Relaxed structures from a DFT study of SiN(C(CH3)(NCH3))(CH3) adsorbed on Ni(111)

They can include metastable forms and reference structures, such as a clean host or a free molecule. Learned potentials proposed many of the starting structures, and made any amorphous part.

A slab (C4H9N2Ni64Si, net moment 38.1 μB), relaxed in rev-vdW-DF2 with the first 32 atoms held:
80
Lattice="9.8909 0 0 -4.9455 8.5658 0 0 0 25" pbc="T T F"
Ni 0 0 6
Ni 2.473 0 6
Ni 4.946 0 6
Ni 7.418 0 6
Ni -1.236 2.141 6
Ni 1.236 2.141 6
Ni 3.709 2.141 6
Ni 6.182 2.141 6
Ni -2.473 4.283 6
Ni 0 4.283 6
Ni 2.473 4.283 6
Ni 4.946 4.283 6
Ni -3.709 6.424 6
Ni -1.236 6.424 6
Ni 1.236 6.424 6
Ni 3.709 6.424 6
Ni 0 1.428 8.019
Ni 2.473 1.428 8.019
Ni 4.946 1.428 8.019
Ni 7.418 1.428 8.019
Ni -1.236 3.569 8.019
Ni 1.236 3.569 8.019
Ni 3.709 3.569 8.019
Ni 6.182 3.569 8.019
Ni -2.473 5.71 8.019
Ni 0 5.71 8.019
Ni 2.473 5.71 8.019
Ni 4.946 5.71 8.019
Ni -3.709 7.852 8.019
Ni -1.236 7.852 8.019
Ni 1.236 7.852 8.019
Ni 3.709 7.852 8.019
Ni 1.239 0.702 10.015
Ni 3.732 0.727 9.99
Ni 6.188 0.716 10.021
Ni 8.646 0.725 9.996
Ni 4.949 2.864 10.031
Ni 7.426 2.863 10.031
Ni -1.224 4.989 10.033
Ni 1.242 4.988 10.035
Ni 3.707 4.991 10.034
Ni -0.002 7.136 10.034
Ni 2.487 7.137 10.035
Ni 0.016 2.837 10.053
Ni 2.467 2.836 10.053
Ni 6.187 5.014 10.067
Ni -2.487 7.105 10.058
Ni 4.973 7.11 10.07
Ni -2.323 8.531 11.936
Ni 7.385 0.001 12.026
Ni 3.74 2.145 12.035
Ni 8.633 2.149 12.034
Ni 6.187 2.153 12.02
Ni -2.462 4.303 12.018
Ni 0.014 4.261 12.042
Ni 2.472 4.261 12.042
Ni 4.949 4.301 12.016
Ni -1.204 6.393 12.041
Ni 1.241 6.407 12.033
Ni 3.687 6.394 12.044
Ni 4.805 8.536 11.963
Ni 0.041 8.564 12.024
Ni 1.244 2.116 12.149
Ni -3.706 6.52 12.584
Si 1.258 0.332 13.526
H 5.662 4.191 14.167
N 6.22 6.185 14.544
C 6.145 4.78 14.963
H 7.152 4.351 15.113
N -3.535 8.411 15.212
C -3.522 7.071 15.505
H 1.461 1.859 15.74
H 5.547 4.647 15.879
C 1.568 0.881 16.233
H 2.566 0.851 16.698
C -3.331 6.661 16.942
H 0.796 0.808 17.013
H -2.655 5.799 17.008
H 5.6 6.364 17.395
H -2.912 7.473 17.544

A slab (C4H9N2Ni64Si, net moment 38 μB), relaxed in rev-vdW-DF2 with the first 32 atoms held:
80
Lattice="9.8909 0 0 -4.9455 8.5658 0 0 0 25" pbc="T T F"
Ni 0 0 6
Ni 2.473 0 6
Ni 4.946 0 6
Ni 7.418 0 6
Ni -1.236 2.141 6
Ni 1.236 2.141 6
Ni 3.709 2.141 6
Ni 6.182 2.141 6
Ni -2.473 4.283 6
Ni 0 4.283 6
Ni 2.473 4.283 6
Ni 4.946 4.283 6
Ni -3.709 6.424 6
Ni -1.236 6.424 6
Ni 1.236 6.424 6
Ni 3.709 6.424 6
Ni 0 1.428 8.019
Ni 2.473 1.428 8.019
Ni 4.946 1.428 8.019
Ni 7.418 1.428 8.019
Ni -1.236 3.569 8.019
Ni 1.236 3.569 8.019
Ni 3.709 3.569 8.019
Ni 6.182 3.569 8.019
Ni -2.473 5.71 8.019
Ni 0 5.71 8.019
Ni 2.473 5.71 8.019
Ni 4.946 5.71 8.019
Ni -3.709 7.852 8.019
Ni -1.236 7.852 8.019
Ni 1.236 7.852 8.019
Ni 3.709 7.852 8.019
Ni 1.263 0.716 9.993
Ni 3.722 0.704 10.031
Ni 0.003 2.844 10.035
Ni 2.482 2.85 10.022
Ni 4.961 2.849 10.03
Ni 7.424 2.859 10.033
Ni -1.234 4.995 10.033
Ni 1.248 5 10.035
Ni 3.721 4.973 9.993
Ni -0.001 7.131 10.033
Ni 4.943 7.139 10.016
Ni 6.204 0.701 10.067
Ni 8.624 0.705 10.064
Ni 6.181 5.011 10.052
Ni -2.486 7.132 10.052
Ni 2.465 7.168 10.064
Ni 0.056 0.136 11.95
Ni 2.5 0.013 12.033
Ni 3.728 2.131 12.019
Ni 6.208 2.13 12.016
Ni -1.241 2.172 12.042
Ni 1.265 2.168 12.026
Ni 2.464 4.245 12.026
Ni -2.476 4.295 12.04
Ni -0.005 4.286 12.035
Ni 4.948 4.252 12.033
Ni 3.62 6.308 11.951
Ni -1.248 6.421 12.04
Ni 1.207 6.413 12.041
Ni 0.022 8.548 12.016
Ni 6.17 6.431 12.148
Ni 2.567 8.51 12.585
Si 4.626 7.323 13.525
H 5.471 1.195 14.091
N 7.216 0.107 14.545
C 5.991 0.794 14.974
N 4.208 7.568 15.218
H 5.293 0.103 15.478
C 3.04 8.222 15.514
H 6.209 1.643 15.644
H 5.992 6.629 15.735
C 5.126 7.076 16.245
H 4.665 6.295 16.87
H -4.394 7.89 16.887
C 2.665 8.408 16.96
H 1.649 8.029 17.142
H 7.604 0.912 17.218
H 3.351 7.896 17.638

A slab (C4H9N2Ni64Si, net moment 37.7 μB), relaxed in rev-vdW-DF2 with the first 32 atoms held:
80
Lattice="9.8909 0 0 -4.9455 8.5658 0 0 0 25" pbc="T T F"
Ni 0 0 6
Ni 2.473 0 6
Ni 4.946 0 6
Ni 7.418 0 6
Ni -1.236 2.141 6
Ni 1.236 2.141 6
Ni 3.709 2.141 6
Ni 6.182 2.141 6
Ni -2.473 4.283 6
Ni 0 4.283 6
Ni 2.473 4.283 6
Ni 4.946 4.283 6
Ni -3.709 6.424 6
Ni -1.236 6.424 6
Ni 1.236 6.424 6
Ni 3.709 6.424 6
Ni 0 1.428 8.019
Ni 2.473 1.428 8.019
Ni 4.946 1.428 8.019
Ni 7.418 1.428 8.019
Ni -1.236 3.569 8.019
Ni 1.236 3.569 8.019
Ni 3.709 3.569 8.019
Ni 6.182 3.569 8.019
Ni -2.473 5.71 8.019
Ni 0 5.71 8.019
Ni 2.473 5.71 8.019
Ni 4.946 5.71 8.019
Ni -3.709 7.852 8.019
Ni -1.236 7.852 8.019
Ni 1.236 7.852 8.019
Ni 3.709 7.852 8.019
Ni 1.251 0.707 10.019
Ni 3.719 0.71 10.026
Ni 6.193 0.714 10.039
Ni 8.662 0.706 10.034
Ni -0.001 2.843 10.045
Ni 4.959 2.843 10.014
Ni 7.428 2.841 10.047
Ni 2.484 2.862 10.019
Ni 1.241 5.005 10.024
Ni 3.707 5.009 10.005
Ni 6.193 4.977 10.041
Ni -2.464 7.122 10.035
Ni 0.007 7.131 10.029
Ni 4.963 7.116 10.031
Ni -1.246 4.978 10.052
Ni 2.486 7.169 10.075
Ni 1.295 2.13 12.019
Ni 3.696 2.125 12.018
Ni 0.053 4.281 12.01
Ni 2.464 4.29 12.025
Ni 4.856 4.252 12.001
Ni -1.202 6.417 12.034
Ni 1.258 6.443 12.037
Ni 3.716 6.426 12.033
Ni -4.869 8.52 11.987
Ni -2.444 8.547 12.032
Ni -0.006 8.545 12.016
Ni -1.105 2.089 12.082
Ni 6.111 2.152 12.093
Ni -2.405 4.225 12.117
Ni -3.672 6.417 12.099
Ni 7.429 0.073 12.172
N 7.907 1.346 13.631
Si 5.929 4.955 13.773
C 6.811 2.236 13.91
N 7.225 3.657 14.039
H 9.368 0.026 14.394
H -0.63 3.459 14.643
C 8.517 0.618 14.765
H 5.547 0.75 14.849
C 5.842 1.799 14.998
H 4.933 2.413 14.97
C -1.561 3.938 14.982
H -1.393 5.025 15.009
H 2.852 8.496 15.237
H 8.889 1.326 15.525
H 6.299 1.901 16.001
H -1.82 3.586 15.995

A slab (C4H9N2Ni64Si, net moment 38.3 μB), relaxed in rev-vdW-DF2 with the first 32 atoms held:
80
Lattice="9.8909 0 0 -4.9455 8.5658 0 0 0 25" pbc="T T F"
Ni 0 0 6
Ni 2.473 0 6
Ni 4.946 0 6
Ni 7.418 0 6
Ni -1.236 2.141 6
Ni 1.236 2.141 6
Ni 3.709 2.141 6
Ni 6.182 2.141 6
Ni -2.473 4.283 6
Ni 0 4.283 6
Ni 2.473 4.283 6
Ni 4.946 4.283 6
Ni -3.709 6.424 6
Ni -1.236 6.424 6
Ni 1.236 6.424 6
Ni 3.709 6.424 6
Ni 0 1.428 8.019
Ni 2.473 1.428 8.019
Ni 4.946 1.428 8.019
Ni 7.418 1.428 8.019
Ni -1.236 3.569 8.019
Ni 1.236 3.569 8.019
Ni 3.709 3.569 8.019
Ni 6.182 3.569 8.019
Ni -2.473 5.71 8.019
Ni 0 5.71 8.019
Ni 2.473 5.71 8.019
Ni 4.946 5.71 8.019
Ni -3.709 7.852 8.019
Ni -1.236 7.852 8.019
Ni 1.236 7.852 8.019
Ni 3.709 7.852 8.019
Ni 1.24 0.711 10.021
Ni 3.717 0.709 10.021
Ni 0.007 2.847 10.027
Ni 2.471 2.849 10.029
Ni 4.945 2.849 10.014
Ni 7.418 2.852 10.014
Ni -1.232 4.99 10.029
Ni 1.241 4.995 10.019
Ni 6.185 4.994 10.022
Ni -2.474 7.137 10.026
Ni 0.01 7.134 10.022
Ni 6.209 0.699 10.053
Ni 8.656 0.705 10.052
Ni 3.708 5.015 10.054
Ni 2.494 7.144 10.081
Ni 4.932 7.117 10.05
Ni 3.708 2.134 12.018
Ni -1.242 2.207 12.044
Ni 6.17 2.161 11.999
Ni -2.47 4.287 12.029
Ni 0.004 4.292 12.027
Ni 2.459 4.258 12.003
Ni 4.958 4.262 11.998
Ni -3.675 6.405 12.019
Ni -1.231 6.419 12.029
Ni 1.212 6.406 12.006
Ni -4.865 8.524 12.028
Ni -2.444 8.557 12.027
Ni -0.014 8.559 12.008
Ni 1.233 2.13 12.056
Ni 3.724 6.404 12.222
Ni 2.448 8.564 12.18
Si 9.071 0.922 13.767
N 3.479 6.371 14.153
H 4.85 4.801 14.314
N 2.514 8.489 14.254
H 6.465 1.762 14.444
H 5.449 0.355 14.824
C 2.749 7.233 14.816
C 6.46 0.777 14.935
H 3.208 4.375 14.85
C 3.966 5.178 14.854
H 4.272 5.403 15.888
H 6.698 0.92 16.002
C 2.177 6.941 16.174
H 1.109 7.197 16.19
H 2.27 5.883 16.432
H 2.67 7.542 16.956

A slab (C4H9N2Ni64Si, net moment 37.7 μB), relaxed in rev-vdW-DF2 with the first 32 atoms held:
80
Lattice="9.8909 0 0 -4.9455 8.5658 0 0 0 25" pbc="T T F"
Ni 0 0 6
Ni 2.473 0 6
Ni 4.946 0 6
Ni 7.418 0 6
Ni -1.236 2.141 6
Ni 1.236 2.141 6
Ni 3.709 2.141 6
Ni 6.182 2.141 6
Ni -2.473 4.283 6
Ni 0 4.283 6
Ni 2.473 4.283 6
Ni 4.946 4.283 6
Ni -3.709 6.424 6
Ni -1.236 6.424 6
Ni 1.236 6.424 6
Ni 3.709 6.424 6
Ni 0 1.428 8.019
Ni 2.473 1.428 8.019
Ni 4.946 1.428 8.019
Ni 7.418 1.428 8.019
Ni -1.236 3.569 8.019
Ni 1.236 3.569 8.019
Ni 3.709 3.569 8.019
Ni 6.182 3.569 8.019
Ni -2.473 5.71 8.019
Ni 0 5.71 8.019
Ni 2.473 5.71 8.019
Ni 4.946 5.71 8.019
Ni -3.709 7.852 8.019
Ni -1.236 7.852 8.019
Ni 1.236 7.852 8.019
Ni 3.709 7.852 8.019
Ni 3.716 0.677 9.977
Ni 8.667 0.714 10.025
Ni 2.484 2.862 10.012
Ni 4.967 2.87 10.022
Ni 1.222 5.001 10.002
Ni 3.726 4.993 10.037
Ni -2.474 7.125 10.03
Ni 0.001 7.129 10.027
Ni 2.474 7.139 10.024
Ni 4.954 7.141 10.028
Ni 1.258 0.735 10.065
Ni 6.185 0.742 10.067
Ni 0.036 2.852 10.054
Ni 7.431 2.853 10.054
Ni -1.256 4.97 10.074
Ni 6.183 4.979 10.066
Ni 3.787 2.03 11.899
Ni 0.037 0.01 12.036
Ni 7.446 0.003 12.023
Ni -1.145 2.111 12.008
Ni 0.007 4.296 12.033
Ni 2.431 4.392 11.996
Ni -3.705 6.433 12.015
Ni -1.234 6.409 12.033
Ni 1.231 6.451 12.026
Ni 3.715 6.465 12.021
Ni -2.442 8.534 12.032
Ni 0.029 8.538 12.026
Ni 1.329 2.165 12.2
Ni 6.217 2.154 12.161
Ni 7.431 4.245 12.188
Ni 4.867 4.301 12.181
Si 3.078 3.103 13.616
N 6.562 3.313 13.681
C 5.388 4.083 14.088
H -3.408 5.961 14.289
H 8.23 2.215 14.388
C 7.316 2.682 14.786
N 4.334 3.331 14.786
C 5.71 5.381 14.821
H 4.807 6.002 14.916
H 6.71 1.9 15.271
H 7.609 3.442 15.531
H 6.099 5.18 15.838
C 4.239 3.279 16.24
H 3.414 2.603 16.508
H 5.161 2.882 16.691
H 4.031 4.266 16.689
